SrBF4I (F-43m)

SrBF4I was derived from SrBF4Cl (F-43m; itself a randomly generated crystal) by replacing Cl by I.

PBE: plane-wave DFT (ABINIT), gave the structure
PBE0@PBE: hybrid DFT (GPAW), at the PBE geometry
SevenNet-0: machine-learned potential, relaxed for itself
LAK: meta-GGA DFT (VASP), at the PBE geometry

Computing times, on virtual CPUs of a shared server
Method | k-points | One run
PBE (ABINIT) | 6×6×6 | 1.9 min on 2 CPUs
LAK (VASP) | 6×6×6 | not given
PBE0@PBE (GPAW) | 3×3×3 | not given
SevenNet-0 | n/a | under 1 s on 1 CPU
One run is the wall time to compute the 7-atom cell from scratch, at fixed geometry with those k-points, plus any analysis of its bands, orbitals and charges, which differs between methods.

A machine-learned potential finds that this structure, once disturbed, distorts and gains at least 143 meV per atom. Spin-orbit coupling is left out of the properties listed below, though the crystal holds I. The formation energy's elemental references include the I2 molecule.

Property | Method and value
Band gap (eV) | PBE gives 4.43, PBE0@PBE gives 6.34, LAK gives 5.11
Formation energy (eV/atom) | PBE gives −2.794, SevenNet-0 gives −2.729
Volume per atom (Å³) | PBE gives 18.41, SevenNet-0 gives 18.16
Harmonic-mean electron mass (m_e) | PBE gives 0.420, LAK gives 0.418

In PBE the gap is indirect; the valence edge is mainly I p; the conduction edge is mainly Sr s, I s and F s. Local-orbital PBEsol in the program SIESTA disagrees on the volume per atom, giving 16.84 Å³.

At 0 K, SevenNet-0 finds it unstable against strain.

The crystal is cubic, F-43m (No. 216), with a = 8.018 Å. Its sites are B 4d (1/4, 1/4, 3/4); F 16e (0.148, 0.148, 0.852); I 4b (0, 0, 1/2); Sr 4c (1/4, 1/4, 1/4).